Relaxed structures: Cmmm Ta5B6(010) on Pm-3m TmTl(110)

6 cells of Ta5B6(010) on 3 of TmTl(110), with [001] along [1-11]; the film is strained by −2.2% and −3.6% in the plane and +1.8% along its normal. The learned potential PET-MAD placed the film on the substrate, for up to three pairs of terminations. DFT then relaxed up to 6 Å on each side of the interface, with the rest of the substrate held and the rest of the film rigid, and the same atoms of each slab alone.

The interface (72 B, 60 Ta, 15 Tl and 15 Tm atoms), relaxed in r2SCAN+rVV10:
162
Lattice="3.7073 5.243 0 -7.4147 5.243 0 0 0 48" pbc="T T F"
Tl -1.862 2.63 6.676
Tl 1.846 2.63 6.676
Tl -1.862 7.873 6.676
Tm -0.008 0.01 6.775
Tm -3.715 5.253 6.775
Tm -0.008 5.253 6.775
Tm -3.711 2.627 9.502
Tm -0.004 2.627 9.502
Tl -5.563 5.252 9.483
Tl -1.856 5.252 9.483
Tl 1.852 5.252 9.483
Tm -3.711 7.87 9.502
Tm 0 0 12.18
Tl -1.854 2.622 12.18
Tl 1.854 2.622 12.18
Tm -3.707 5.243 12.18
Tm 0 5.243 12.18
Tl -1.854 7.864 12.18
Tl -5.496 5.505 14.837
Tl -1.951 5.493 14.815
Tl 1.882 5.509 14.778
Tm -3.68 2.824 14.878
Tm -0.011 2.877 14.904
Tm -3.754 8.124 14.9
Tl -1.828 8.235 17.369
Tm 0.176 0.642 17.543
Tm -0.159 5.378 17.509
Tl -2.096 2.835 17.599
Tl 2.097 3.203 17.597
Tm -3.709 5.635 17.81
B -0.88 1.731 19.547
B 0.926 4.422 19.542
B -5.796 5.248 19.535
B -1.583 6.16 19.508
B -3.424 3.612 19.624
B -3.95 7.787 19.621
Ta -1.234 3.977 20.344
Ta 1.27 2.181 20.351
Ta 3.115 4.807 20.404
Ta 0.637 6.593 20.389
Ta -1.832 8.33 20.443
Ta -3.688 5.703 20.612
B -0.905 1.776 21.289
B 0.944 4.384 21.285
B -5.861 5.257 21.31
B -1.514 6.151 21.296
B -3.378 3.515 21.358
B -3.996 7.889 21.36
B 0.325 0.897 22.277
B -2.134 2.646 22.287
B 2.173 3.515 22.289
B -0.286 5.267 22.266
B -2.741 7.029 22.349
B -4.631 4.378 22.354
Ta 0.019 3.082 23.03
Ta 1.871 5.702 23.036
Ta -2.436 4.825 23.073
Ta -4.936 6.582 23.076
Ta -0.588 7.444 23.065
Ta -3.079 9.203 23.068
Ta 0.329 0.897 24.895
Ta -2.143 2.644 24.895
Ta 2.182 3.518 24.895
Ta -4.615 4.392 24.895
Ta -0.289 5.266 24.895
Ta -2.761 7.013 24.895
B 0.02 3.081 25.664
B -2.451 4.828 25.664
B 1.874 5.702 25.664
B -4.923 6.576 25.664
B -0.598 7.45 25.664
B -3.069 9.197 25.664
B 1.256 2.208 26.698
B -1.216 3.955 26.698
B 3.11 4.829 26.698
B -3.687 5.703 26.698
B 0.638 6.577 26.698
B -1.833 8.324 26.698
Ta -0.907 1.77 27.466
Ta -3.378 3.518 27.466
Ta 0.947 4.392 27.466
Ta -5.85 5.266 27.466
Ta -1.525 6.139 27.466
Ta -3.996 7.887 27.466
Ta 1.255 2.207 29.303
Ta -1.216 3.955 29.303
Ta 3.109 4.829 29.303
Ta -3.688 5.702 29.303
Ta 0.637 6.576 29.303
Ta -1.834 8.324 29.303
B -0.907 1.77 30.052
B -3.378 3.518 30.052
B 0.947 4.391 30.052
B -5.85 5.265 30.052
B -1.525 6.139 30.052
B -3.996 7.887 30.052
B 0.329 0.896 31.017
B -2.142 2.644 31.017
B 2.183 3.518 31.017
B -4.614 4.392 31.017
B -0.289 5.266 31.017
B -2.76 7.013 31.017
Ta 0.021 3.082 31.933
Ta -2.45 4.829 31.933
Ta 1.875 5.703 31.933
Ta -4.922 6.577 31.933
Ta -0.597 7.451 31.933
Ta -3.068 9.198 31.933
B 0.329 0.897 32.847
B -2.142 2.644 32.847
B 2.183 3.518 32.847
B -4.614 4.392 32.847
B -0.289 5.266 32.847
B -2.76 7.013 32.847
B -0.907 1.77 33.813
B -3.378 3.518 33.813
B 0.947 4.392 33.813
B -5.85 5.266 33.813
B -1.525 6.139 33.813
B -3.996 7.887 33.813
Ta 1.256 2.207 34.562
Ta -1.216 3.954 34.562
Ta 3.11 4.828 34.562
Ta -3.687 5.702 34.562
Ta 0.638 6.576 34.562
Ta -1.834 8.324 34.562
Ta -0.907 1.77 36.393
Ta -3.379 3.517 36.393
Ta 0.947 4.391 36.393
Ta -5.85 5.265 36.393
Ta -1.525 6.139 36.393
Ta -3.997 7.886 36.393
B 1.256 2.207 37.152
B -1.216 3.954 37.152
B 3.11 4.828 37.152
B -3.687 5.702 37.152
B 0.638 6.576 37.152
B -1.833 8.323 37.152
B 0.02 3.08 38.198
B -2.452 4.828 38.198
B 1.874 5.702 38.198
B -4.923 6.576 38.198
B -0.598 7.45 38.198
B -3.069 9.197 38.198
Ta 0.33 0.895 38.919
Ta -2.142 2.643 38.919
Ta 2.183 3.517 38.919
Ta -4.613 4.39 38.919
Ta -0.288 5.264 38.919
Ta -2.76 7.012 38.919
Ta 0.024 3.08 40.828
Ta -2.447 4.827 40.828
Ta 1.878 5.701 40.828
Ta -4.919 6.575 40.828
Ta -0.594 7.449 40.828
Ta -3.065 9.196 40.828
B 0.334 0.895 41.257
B -2.138 2.643 41.257
B 2.187 3.517 41.257
B -4.61 4.391 41.257
B -0.284 5.265 41.257
B -2.756 7.012 41.257

The strained slab of Cmmm Ta5B6(010) alone (72 B and 60 Ta atoms), relaxed in r2SCAN+rVV10:
132
Lattice="3.7073 5.243 0 -7.4147 5.243 0 0 0 35.84" pbc="T T F"
B -0.902 1.792 7.109
B -3.373 3.54 7.109
B 0.952 4.414 7.109
B -5.845 5.288 7.109
B -1.52 6.161 7.109
B -3.991 7.909 7.109
Ta 1.261 2.229 7.868
Ta -1.21 3.977 7.868
Ta 3.115 4.851 7.867
Ta -3.682 5.724 7.867
Ta 0.643 6.598 7.867
Ta -1.828 8.346 7.867
B -0.902 1.792 8.831
B -3.373 3.54 8.831
B 0.952 4.414 8.831
B -5.845 5.287 8.831
B -1.52 6.161 8.831
B -3.991 7.909 8.831
B 0.334 0.919 9.802
B -2.137 2.666 9.802
B 2.188 3.54 9.802
B -4.609 4.414 9.802
B -0.284 5.288 9.802
B -2.755 7.035 9.802
Ta 0.025 3.103 10.549
Ta -2.446 4.851 10.548
Ta 1.879 5.725 10.548
Ta -4.918 6.598 10.548
Ta -0.593 7.472 10.548
Ta -3.064 9.22 10.548
Ta 0.334 0.918 12.38
Ta -2.137 2.666 12.38
Ta 2.188 3.54 12.38
Ta -4.609 4.414 12.38
Ta -0.284 5.287 12.38
Ta -2.755 7.035 12.38
B 0.026 3.103 13.149
B -2.446 4.85 13.149
B 1.88 5.724 13.149
B -4.917 6.598 13.149
B -0.592 7.472 13.149
B -3.063 9.219 13.149
B 1.262 2.229 14.183
B -1.21 3.977 14.183
B 3.115 4.851 14.183
B -3.681 5.725 14.183
B 0.644 6.598 14.183
B -1.828 8.346 14.183
Ta -0.901 1.792 14.95
Ta -3.373 3.54 14.95
Ta 0.953 4.413 14.95
Ta -5.844 5.287 14.95
Ta -1.519 6.161 14.95
Ta -3.99 7.909 14.95
Ta 1.261 2.229 16.788
Ta -1.211 3.977 16.788
Ta 3.115 4.85 16.788
Ta -3.682 5.724 16.788
Ta 0.643 6.598 16.788
Ta -1.829 8.346 16.788
B -0.901 1.792 17.537
B -3.373 3.539 17.537
B 0.953 4.413 17.537
B -5.844 5.287 17.537
B -1.519 6.161 17.537
B -3.99 7.909 17.537
B 0.335 0.918 18.502
B -2.137 2.666 18.502
B 2.189 3.54 18.502
B -4.608 4.413 18.502
B -0.283 5.287 18.502
B -2.754 7.035 18.502
Ta 0.027 3.104 19.417
Ta -2.445 4.851 19.417
Ta 1.881 5.725 19.417
Ta -4.916 6.599 19.417
Ta -0.591 7.473 19.417
Ta -3.063 9.22 19.417
B 0.335 0.918 20.332
B -2.136 2.666 20.332
B 2.189 3.54 20.332
B -4.608 4.414 20.332
B -0.283 5.287 20.332
B -2.754 7.035 20.332
B -0.901 1.792 21.298
B -3.373 3.54 21.298
B 0.952 4.413 21.298
B -5.844 5.287 21.298
B -1.519 6.161 21.298
B -3.991 7.909 21.298
Ta 1.262 2.229 22.046
Ta -1.21 3.976 22.046
Ta 3.115 4.85 22.046
Ta -3.682 5.724 22.046
Ta 0.644 6.598 22.046
Ta -1.828 8.345 22.046
Ta -0.901 1.792 23.877
Ta -3.373 3.539 23.877
Ta 0.952 4.413 23.877
Ta -5.844 5.287 23.877
Ta -1.519 6.161 23.877
Ta -3.991 7.908 23.877
B 1.262 2.228 24.636
B -1.21 3.976 24.636
B 3.115 4.85 24.636
B -3.682 5.724 24.636
B 0.644 6.598 24.636
B -1.828 8.345 24.636
B 0.026 3.102 25.682
B -2.446 4.85 25.682
B 1.879 5.724 25.682
B -4.917 6.598 25.682
B -0.592 7.471 25.682
B -3.064 9.219 25.682
Ta 0.336 0.917 26.403
Ta -2.136 2.665 26.403
Ta 2.189 3.538 26.403
Ta -4.608 4.412 26.403
Ta -0.282 5.286 26.403
Ta -2.754 7.034 26.403
Ta 0.03 3.101 28.312
Ta -2.442 4.849 28.312
Ta 1.884 5.723 28.312
Ta -4.913 6.597 28.312
Ta -0.588 7.471 28.312
Ta -3.059 9.218 28.312
B 0.339 0.917 28.742
B -2.132 2.665 28.742
B 2.193 3.539 28.742
B -4.604 4.412 28.742
B -0.279 5.286 28.742
B -2.75 7.034 28.742

The interface (72 B, 60 Ta, 15 Tl and 15 Tm atoms), relaxed in r2SCAN+rVV10:
162
Lattice="3.7073 5.243 0 -7.4147 5.243 0 0 0 48" pbc="T T F"
Tl -1.862 2.63 6.542
Tl 1.846 2.63 6.542
Tl -1.862 7.873 6.542
Tm -0.008 0.01 6.642
Tm -3.715 5.253 6.642
Tm -0.008 5.253 6.642
Tl -5.563 5.252 9.349
Tl -1.856 5.252 9.349
Tl 1.852 5.252 9.349
Tm -3.711 2.627 9.368
Tm -0.004 2.627 9.368
Tm -3.711 7.87 9.368
Tm 0 0 12.047
Tl -1.854 2.622 12.047
Tl 1.854 2.622 12.047
Tm -3.707 5.243 12.047
Tm 0 5.243 12.047
Tl -1.854 7.864 12.047
Tl -5.58 5.494 14.632
Tl -1.876 5.456 14.638
Tl 1.819 5.441 14.663
Tm -3.712 8.111 14.746
Tm -3.739 2.792 14.772
Tm -0.061 2.824 14.76
Tl 1.75 2.906 17.308
Tm -3.766 5.58 17.337
Tl -1.959 2.954 17.381
Tl -1.882 8.222 17.353
Tm -0.034 0.374 17.457
Tm -0.104 5.515 17.477
B -2.693 7.102 19.445
B 2.275 3.737 19.513
B -4.541 4.547 19.617
B -2.07 2.764 19.721
B 0.397 1.033 19.781
B -0.215 5.405 19.825
Ta -4.873 6.749 20.025
Ta 0.095 3.212 20.093
Ta -2.368 4.936 20.09
Ta -0.518 7.601 20.135
Ta -2.984 9.321 20.14
Ta 1.941 5.862 20.193
Ta 2.256 3.664 22.009
Ta -4.546 4.543 22.023
Ta -2.683 7.157 21.992
Ta 0.411 1.039 22.068
Ta -2.071 2.789 22.062
Ta -0.219 5.416 22.084
B 0.096 3.228 22.785
B -2.384 4.981 22.784
B 1.95 5.845 22.783
B -4.843 6.724 22.788
B -0.528 7.601 22.775
B -2.998 9.34 22.772
B 1.338 2.359 23.831
B 3.18 4.967 23.831
B -3.615 5.854 23.817
B 0.712 6.729 23.848
B -1.765 8.469 23.809
B -1.148 4.1 23.851
Ta -0.83 1.917 24.613
Ta -3.311 3.67 24.608
Ta 1.022 4.537 24.61
Ta -5.774 5.412 24.61
Ta -1.459 6.29 24.608
Ta -3.921 8.032 24.6
Ta 1.328 2.355 26.445
Ta -1.143 4.102 26.445
Ta 3.182 4.976 26.445
Ta -3.615 5.85 26.445
Ta 0.71 6.724 26.445
Ta -1.761 8.472 26.445
B -0.834 1.917 27.194
B -3.305 3.665 27.194
B 1.02 4.539 27.194
B -5.777 5.413 27.194
B -1.452 6.287 27.194
B -3.923 8.034 27.194
B 0.402 1.044 28.16
B -2.069 2.792 28.16
B 2.256 3.666 28.16
B -4.541 4.539 28.16
B -0.215 5.413 28.16
B -2.687 7.161 28.16
Ta 0.094 3.229 29.075
Ta -2.377 4.977 29.075
Ta 1.948 5.851 29.075
Ta -4.849 6.725 29.075
Ta -0.524 7.598 29.075
Ta -2.995 9.346 29.075
B 0.402 1.044 29.989
B -2.069 2.792 29.989
B 2.256 3.666 29.989
B -4.541 4.54 29.989
B -0.215 5.413 29.989
B -2.687 7.161 29.989
B -0.834 1.918 30.955
B -3.305 3.665 30.955
B 1.02 4.539 30.955
B -5.777 5.413 30.955
B -1.452 6.287 30.955
B -3.923 8.035 30.955
Ta 1.329 2.354 31.704
Ta -1.142 4.102 31.704
Ta 3.183 4.976 31.704
Ta -3.614 5.85 31.704
Ta 0.711 6.724 31.704
Ta -1.76 8.471 31.704
Ta -0.834 1.918 33.541
Ta -3.306 3.666 33.541
Ta 1.02 4.54 33.541
Ta -5.777 5.413 33.541
Ta -1.452 6.287 33.541
Ta -3.923 8.035 33.541
B 1.329 2.355 34.309
B -1.142 4.102 34.309
B 3.183 4.976 34.309
B -3.614 5.85 34.309
B 0.711 6.724 34.309
B -1.76 8.471 34.309
B 0.093 3.229 35.343
B -2.378 4.977 35.343
B 1.947 5.85 35.343
B -4.85 6.724 35.343
B -0.525 7.598 35.343
B -2.996 9.346 35.343
Ta 0.402 1.044 36.111
Ta -2.069 2.792 36.111
Ta 2.256 3.665 36.111
Ta -4.541 4.539 36.111
Ta -0.215 5.413 36.111
Ta -2.687 7.161 36.111
Ta 0.091 3.227 37.949
Ta -2.38 4.974 37.949
Ta 1.945 5.848 37.949
Ta -4.852 6.722 37.949
Ta -0.527 7.596 37.949
Ta -2.998 9.344 37.949
B 0.4 1.043 38.702
B -2.072 2.791 38.702
B 2.253 3.665 38.702
B -4.543 4.538 38.702
B -0.218 5.412 38.702
B -2.69 7.16 38.702
B -0.836 1.916 39.652
B -3.307 3.663 39.652
B 1.018 4.537 39.652
B -5.779 5.411 39.652
B -1.453 6.285 39.652
B -3.925 8.033 39.652
Ta 1.328 2.353 40.632
Ta -1.143 4.101 40.632
Ta 3.182 4.974 40.632
Ta -3.615 5.848 40.632
Ta 0.71 6.722 40.632
Ta -1.761 8.47 40.632
B -0.835 1.919 41.395
B -3.306 3.666 41.395
B 1.019 4.54 41.395
B -5.778 5.414 41.395
B -1.453 6.288 41.395
B -3.924 8.036 41.395

The strained slab of Cmmm Ta5B6(010) alone (72 B and 60 Ta atoms), relaxed in r2SCAN+rVV10:
132
Lattice="3.7073 5.243 0 -7.4147 5.243 0 0 0 35.84" pbc="T T F"
B 0.372 1.083 7.017
B -2.1 2.831 7.016
B 2.225 3.705 7.017
B -4.571 4.579 7.019
B -0.246 5.452 7.018
B -2.717 7.2 7.016
Ta 0.063 3.268 7.469
Ta -2.409 5.015 7.469
Ta 1.917 5.889 7.469
Ta -4.88 6.763 7.469
Ta -0.555 7.637 7.468
Ta -3.027 9.384 7.468
Ta 0.371 1.083 9.404
Ta -2.1 2.831 9.404
Ta 2.225 3.705 9.404
Ta -4.572 4.579 9.403
Ta -0.246 5.452 9.404
Ta -2.718 7.2 9.403
B 0.062 3.268 10.126
B -2.409 5.016 10.126
B 1.916 5.889 10.126
B -4.881 6.763 10.126
B -0.556 7.637 10.126
B -3.027 9.385 10.126
B 1.298 2.394 11.184
B -1.173 4.142 11.184
B 3.152 5.016 11.184
B -3.645 5.889 11.184
B 0.68 6.763 11.184
B -1.791 8.511 11.184
Ta -0.864 1.957 11.958
Ta -3.336 3.705 11.958
Ta 0.989 4.579 11.958
Ta -5.808 5.452 11.958
Ta -1.482 6.326 11.958
Ta -3.954 8.074 11.958
Ta 1.298 2.394 13.796
Ta -1.173 4.142 13.796
Ta 3.152 5.016 13.796
Ta -3.645 5.889 13.796
Ta 0.68 6.763 13.796
Ta -1.791 8.511 13.796
B -0.864 1.957 14.545
B -3.335 3.704 14.545
B 0.99 4.578 14.545
B -5.807 5.452 14.545
B -1.482 6.326 14.545
B -3.953 8.074 14.545
B 0.372 1.083 15.51
B -2.099 2.831 15.51
B 2.226 3.705 15.51
B -4.571 4.579 15.51
B -0.246 5.453 15.51
B -2.717 7.2 15.51
Ta 0.064 3.269 16.425
Ta -2.408 5.016 16.425
Ta 1.918 5.89 16.425
Ta -4.879 6.764 16.425
Ta -0.554 7.638 16.425
Ta -3.025 9.386 16.425
B 0.372 1.084 17.34
B -2.099 2.831 17.34
B 2.226 3.705 17.34
B -4.571 4.579 17.34
B -0.246 5.453 17.34
B -2.717 7.2 17.34
B -0.864 1.957 18.306
B -3.335 3.705 18.306
B 0.99 4.579 18.306
B -5.807 5.453 18.306
B -1.482 6.326 18.306
B -3.953 8.074 18.306
Ta 1.299 2.394 19.055
Ta -1.173 4.141 19.055
Ta 3.152 5.015 19.055
Ta -3.644 5.889 19.055
Ta 0.681 6.763 19.055
Ta -1.791 8.511 19.055
Ta -0.864 1.957 20.892
Ta -3.336 3.705 20.892
Ta 0.989 4.579 20.892
Ta -5.807 5.453 20.892
Ta -1.482 6.327 20.892
Ta -3.954 8.074 20.892
B 1.299 2.394 21.66
B -1.173 4.142 21.66
B 3.153 5.015 21.66
B -3.644 5.889 21.66
B 0.681 6.763 21.66
B -1.791 8.511 21.66
B 0.063 3.268 22.694
B -2.408 5.016 22.694
B 1.917 5.89 22.694
B -4.88 6.764 22.694
B -0.555 7.638 22.694
B -3.026 9.385 22.694
Ta 0.372 1.083 23.462
Ta -2.099 2.831 23.462
Ta 2.226 3.705 23.462
Ta -4.571 4.579 23.462
Ta -0.246 5.453 23.462
Ta -2.717 7.2 23.462
Ta 0.061 3.266 25.3
Ta -2.41 5.014 25.3
Ta 1.915 5.888 25.3
Ta -4.882 6.761 25.3
Ta -0.557 7.635 25.3
Ta -3.028 9.383 25.3
B 0.37 1.083 26.053
B -2.102 2.83 26.053
B 2.223 3.704 26.053
B -4.574 4.578 26.053
B -0.248 5.452 26.053
B -2.72 7.199 26.053
B -0.866 1.955 27.003
B -3.337 3.703 27.003
B 0.988 4.577 27.003
B -5.809 5.45 27.003
B -1.484 6.324 27.003
B -3.955 8.072 27.003
Ta 1.298 2.392 27.983
Ta -1.174 4.14 27.983
Ta 3.152 5.014 27.983
Ta -3.645 5.888 27.983
Ta 0.68 6.761 27.983
Ta -1.792 8.509 27.983
B -0.865 1.958 28.746
B -3.336 3.706 28.746
B 0.989 4.58 28.746
B -5.808 5.453 28.746
B -1.483 6.327 28.746
B -3.954 8.075 28.746

The interface (72 B, 60 Ta, 15 Tl and 15 Tm atoms), relaxed in r2SCAN+rVV10:
162
Lattice="3.7073 5.243 0 -7.4147 5.243 0 0 0 48" pbc="T T F"
Tl -1.862 2.63 6.701
Tl 1.846 2.63 6.701
Tl -1.862 7.873 6.701
Tm -0.008 0.01 6.8
Tm -3.715 5.253 6.8
Tm -0.008 5.253 6.8
Tm -3.711 2.627 9.527
Tm -0.004 2.627 9.527
Tl -5.563 5.252 9.507
Tl -1.856 5.252 9.507
Tl 1.852 5.252 9.507
Tm -3.711 7.87 9.527
Tm 0 0 12.205
Tl -1.854 2.622 12.205
Tl 1.854 2.622 12.205
Tm -3.707 5.243 12.205
Tm 0 5.243 12.205
Tl -1.854 7.864 12.205
Tl -5.603 5.328 14.783
Tl -1.885 5.315 14.79
Tl 1.818 5.338 14.777
Tm -3.775 2.714 14.891
Tm -0.036 2.716 14.866
Tm -3.731 7.912 14.898
Tl -1.967 2.696 17.413
Tl 1.78 2.736 17.413
Tm 3.607 5.311 17.48
Tm -0.06 5.4 17.531
Tl -1.936 7.97 17.511
Tm -3.792 5.34 17.573
B 1.069 1.774 19.544
B -1.359 3.661 19.552
B 2.949 4.47 19.797
B 0.461 6.201 19.84
B -2 7.957 19.844
B -3.854 5.335 19.912
Ta -1.1 1.429 20.114
Ta -3.545 3.138 20.164
Ta 0.801 3.995 20.166
Ta -6.006 4.867 20.208
Ta -1.703 5.802 20.216
Ta -4.157 7.533 20.157
Ta 1.093 1.84 22.081
Ta -1.388 3.59 22.084
Ta 2.939 4.468 22.126
Ta 0.474 6.208 22.139
Ta -3.855 5.339 22.165
Ta -2.002 7.958 22.155
B -1.071 1.409 22.84
B -3.544 3.152 22.842
B 0.775 4.022 22.833
B -6.022 4.906 22.839
B -1.69 5.769 22.841
B -4.168 7.525 22.84
B 0.161 0.54 23.826
B -2.305 2.285 23.826
B 2.007 3.149 23.821
B -4.786 4.026 23.847
B -0.461 4.891 23.828
B -2.929 6.651 23.848
Ta -0.149 2.717 24.751
Ta -2.62 4.46 24.763
Ta 1.703 5.338 24.762
Ta -5.097 6.215 24.763
Ta -0.764 7.085 24.765
Ta -3.243 8.837 24.763
B 0.158 0.533 25.666
B -2.314 2.281 25.666
B 2.011 3.155 25.666
B -4.785 4.028 25.666
B -0.46 4.902 25.666
B -2.932 6.65 25.666
B -1.079 1.407 26.633
B -3.55 3.154 26.633
B 0.775 4.028 26.633
B -6.022 4.902 26.633
B -1.696 5.776 26.633
B -4.168 7.524 26.633
Ta 1.084 1.843 27.381
Ta -1.387 3.591 27.381
Ta 2.938 4.465 27.381
Ta -3.859 5.339 27.381
Ta 0.466 6.213 27.381
Ta -2.005 7.96 27.381
Ta -1.079 1.407 29.218
Ta -3.55 3.155 29.218
Ta 0.775 4.028 29.218
Ta -6.022 4.902 29.218
Ta -1.697 5.776 29.218
Ta -4.168 7.524 29.218
B 1.084 1.843 29.986
B -1.387 3.591 29.986
B 2.938 4.465 29.986
B -3.859 5.339 29.986
B 0.467 6.213 29.986
B -2.005 7.96 29.986
B -0.151 2.718 31.02
B -2.623 4.465 31.02
B 1.702 5.339 31.02
B -5.095 6.213 31.02
B -0.769 7.087 31.02
B -3.241 8.835 31.02
Ta 0.158 0.533 31.788
Ta -2.314 2.28 31.788
Ta 2.011 3.154 31.788
Ta -4.785 4.028 31.788
Ta -0.46 4.902 31.788
Ta -2.932 6.65 31.788
Ta -0.152 2.718 33.625
Ta -2.624 4.465 33.625
Ta 1.701 5.339 33.625
Ta -5.095 6.213 33.625
Ta -0.77 7.087 33.625
Ta -3.242 8.834 33.625
B 0.158 0.533 34.374
B -2.314 2.28 34.374
B 2.011 3.154 34.374
B -4.786 4.028 34.374
B -0.46 4.902 34.374
B -2.932 6.649 34.374
B -1.078 1.407 35.34
B -3.55 3.154 35.34
B 0.776 4.028 35.34
B -6.021 4.902 35.34
B -1.696 5.776 35.34
B -4.167 7.524 35.34
Ta 1.085 1.844 36.255
Ta -1.386 3.592 36.255
Ta 2.939 4.466 36.255
Ta -3.858 5.34 36.255
Ta 0.467 6.213 36.255
Ta -2.004 7.961 36.255
B -1.078 1.407 37.149
B -3.549 3.154 37.149
B 0.776 4.028 37.149
B -6.021 4.902 37.149
B -1.696 5.776 37.149
B -4.167 7.524 37.149
B 0.158 0.533 38.147
B -2.313 2.281 38.147
B 2.012 3.155 38.147
B -4.785 4.028 38.147
B -0.46 4.902 38.147
B -2.931 6.65 38.147
Ta -0.15 2.717 38.839
Ta -2.621 4.465 38.839
Ta 1.704 5.338 38.839
Ta -5.093 6.212 38.839
Ta -0.768 7.086 38.839
Ta -3.239 8.834 38.839
Ta 0.163 0.531 40.741
Ta -2.309 2.279 40.741
Ta 2.016 3.153 40.741
Ta -4.78 4.027 40.741
Ta -0.455 4.901 40.741
Ta -2.927 6.648 40.741
B -0.146 2.716 41.181
B -2.617 4.464 41.181
B 1.708 5.338 41.181
B -5.089 6.212 41.181
B -0.764 7.085 41.181
B -3.235 8.833 41.181

The strained slab of Cmmm Ta5B6(010) alone (72 B and 60 Ta atoms), relaxed in r2SCAN+rVV10:
132
Lattice="3.7073 5.243 0 -7.4147 5.243 0 0 0 34.56" pbc="T T F"
B 0.972 1.905 6.519
B -1.499 3.653 6.521
B 2.826 4.526 6.52
B -3.971 5.4 6.52
B 0.354 6.274 6.517
B -2.118 8.022 6.52
Ta -1.191 1.468 6.952
Ta -3.662 3.216 6.953
Ta 0.663 4.09 6.952
Ta -6.134 4.964 6.952
Ta -1.808 5.838 6.953
Ta -4.28 7.585 6.952
Ta 0.972 1.905 8.904
Ta -1.5 3.653 8.905
Ta 2.826 4.527 8.905
Ta -3.971 5.401 8.904
Ta 0.354 6.274 8.904
Ta -2.118 8.022 8.904
B -1.191 1.468 9.611
B -3.662 3.216 9.611
B 0.663 4.09 9.611
B -6.134 4.964 9.611
B -1.809 5.838 9.611
B -4.28 7.585 9.611
B 0.045 0.595 10.606
B -2.427 2.342 10.606
B 1.899 3.216 10.606
B -4.898 4.09 10.606
B -0.573 4.964 10.606
B -3.044 6.711 10.606
Ta -0.264 2.779 11.532
Ta -2.736 4.527 11.532
Ta 1.59 5.401 11.532
Ta -5.207 6.274 11.531
Ta -0.882 7.148 11.531
Ta -3.353 8.896 11.532
B 0.045 0.595 12.439
B -2.426 2.342 12.439
B 1.899 3.216 12.439
B -4.898 4.09 12.439
B -0.573 4.964 12.439
B -3.044 6.711 12.439
B -1.191 1.468 13.405
B -3.663 3.216 13.405
B 0.662 4.09 13.405
B -6.134 4.963 13.405
B -1.809 5.837 13.405
B -4.281 7.585 13.405
Ta 0.972 1.905 14.154
Ta -1.5 3.652 14.154
Ta 2.825 4.526 14.154
Ta -3.971 5.4 14.154
Ta 0.354 6.274 14.154
Ta -2.118 8.022 14.154
Ta -1.191 1.468 15.991
Ta -3.663 3.216 15.991
Ta 0.662 4.09 15.991
Ta -6.135 4.964 15.991
Ta -1.809 5.838 15.991
Ta -4.281 7.585 15.991
B 0.972 1.905 16.759
B -1.5 3.653 16.759
B 2.825 4.526 16.759
B -3.971 5.4 16.759
B 0.354 6.274 16.759
B -2.118 8.022 16.759
B -0.264 2.779 17.793
B -2.736 4.527 17.793
B 1.59 5.401 17.793
B -5.207 6.275 17.793
B -0.882 7.149 17.793
B -3.353 8.896 17.793
Ta 0.045 0.594 18.561
Ta -2.427 2.342 18.561
Ta 1.899 3.216 18.561
Ta -4.898 4.09 18.561
Ta -0.573 4.963 18.561
Ta -3.044 6.711 18.561
Ta -0.265 2.779 20.398
Ta -2.736 4.527 20.398
Ta 1.589 5.401 20.398
Ta -5.208 6.274 20.398
Ta -0.883 7.148 20.398
Ta -3.354 8.896 20.398
B 0.045 0.594 21.147
B -2.427 2.342 21.147
B 1.898 3.216 21.147
B -4.898 4.089 21.147
B -0.573 4.963 21.147
B -3.045 6.711 21.147
B -1.191 1.468 22.113
B -3.662 3.216 22.113
B 0.663 4.09 22.113
B -6.134 4.963 22.113
B -1.809 5.837 22.113
B -4.28 7.585 22.113
Ta 0.973 1.906 23.028
Ta -1.499 3.654 23.028
Ta 2.826 4.527 23.028
Ta -3.97 5.401 23.028
Ta 0.355 6.275 23.028
Ta -2.117 8.023 23.028
B -1.19 1.468 23.921
B -3.662 3.216 23.921
B 0.663 4.09 23.921
B -6.134 4.964 23.921
B -1.808 5.837 23.921
B -4.28 7.585 23.921
B 0.045 0.595 24.919
B -2.426 2.342 24.919
B 1.899 3.216 24.919
B -4.898 4.09 24.919
B -0.572 4.964 24.919
B -3.044 6.711 24.919
Ta -0.262 2.779 25.611
Ta -2.734 4.526 25.611
Ta 1.591 5.4 25.611
Ta -5.205 6.274 25.611
Ta -0.88 7.148 25.611
Ta -3.352 8.895 25.611
Ta 0.05 0.593 27.514
Ta -2.421 2.341 27.514
Ta 1.904 3.214 27.514
Ta -4.893 4.088 27.514
Ta -0.568 4.962 27.514
Ta -3.039 6.71 27.514
B -0.259 2.778 27.954
B -2.73 4.525 27.954
B 1.595 5.399 27.954
B -5.202 6.273 27.954
B -0.877 7.147 27.954
B -3.348 8.895 27.954
